Relaxed surfaces of Ag2HgSiSe2S2 (C2)

Miller indices refer to the conventional cell with roughly a = 13.1 Å, b = 5.8 Å, c = 5.8 Å, beta = 116.1°. A slab's termination, or an adsorbate's site, needn't be the most stable one. Unless it was free, the lattice is the bulk crystal's, which may come from another functional.

A (100) slab with H added as an adsorbate (4 Ag, 1 H, 2 Hg, 4 S, 4 Se and 2 Si atoms, net moment 0.2 μB), relaxed in r2SCAN with the first 11 atoms held:
17
Lattice="5.6854 0 0 0 5.7227 0 0 0 26.0913" pbc="T T F"
Ag 0.065 0.112 7.111
Se 4.283 2.061 7.366
S 1.465 4.003 7.568
Hg 3.011 0.134 8.771
Si 0.093 3.011 8.875
S 1.143 1.603 10.093
Se 4.544 4.294 10.338
Ag 2.762 2.767 11.566
Ag 5.605 0.468 12.026
Se 1.701 4.664 13.253
S 3.985 1.632 13.499
H 0.878 3.927 14.313
Si 3.01 0.206 14.731
Hg 5.626 2.612 15.538
S 4.301 4.909 16.056
Se 1.745 0.891 16.517
Ag 2.841 3.101 16.527

A (100) slab with H added as an adsorbate (4 Ag, 1 H, 2 Hg, 4 S, 4 Se and 2 Si atoms, net moment 0.1 μB), relaxed in r2SCAN with the first 11 atoms held:
17
Lattice="5.6854 0 0 0 5.7227 0 0 0 26.0913" pbc="T T F"
Ag 0.065 0.112 7.111
Se 4.283 2.061 7.366
S 1.465 4.003 7.568
Hg 3.011 0.134 8.771
Si 0.093 3.011 8.875
S 1.143 1.603 10.093
Se 4.544 4.294 10.338
Ag 2.762 2.767 11.566
Ag 5.605 0.468 12.026
Se 1.701 4.664 13.253
S 3.985 1.632 13.499
Si 2.958 0.262 14.69
Hg 0.366 3.34 15.011
S 4.257 5.17 16.136
H 5.142 2.493 16.228
Se 1.687 1.179 16.357
Ag 3.33 2.999 16.461

A (100) slab (4 Ag, 2 Hg, 4 S, 4 Se and 2 Si atoms), relaxed in r2SCAN with the first 11 atoms held:
16
Lattice="5.6854 0 0 0 5.7227 0 0 0 26.0913" pbc="T T F"
Ag 0.065 0.112 7.111
Se 4.283 2.061 7.366
S 1.465 4.003 7.568
Hg 3.011 0.134 8.771
Si 0.093 3.011 8.875
S 1.143 1.603 10.093
Se 4.544 4.294 10.338
Ag 2.762 2.767 11.566
Ag 5.605 0.468 12.026
Se 1.701 4.664 13.253
S 3.985 1.632 13.499
Si 2.936 0.227 14.714
Hg 0.174 3.111 14.828
S 4.301 4.958 16.029
Se 1.436 1.175 16.222
Ag 2.907 3.122 16.467
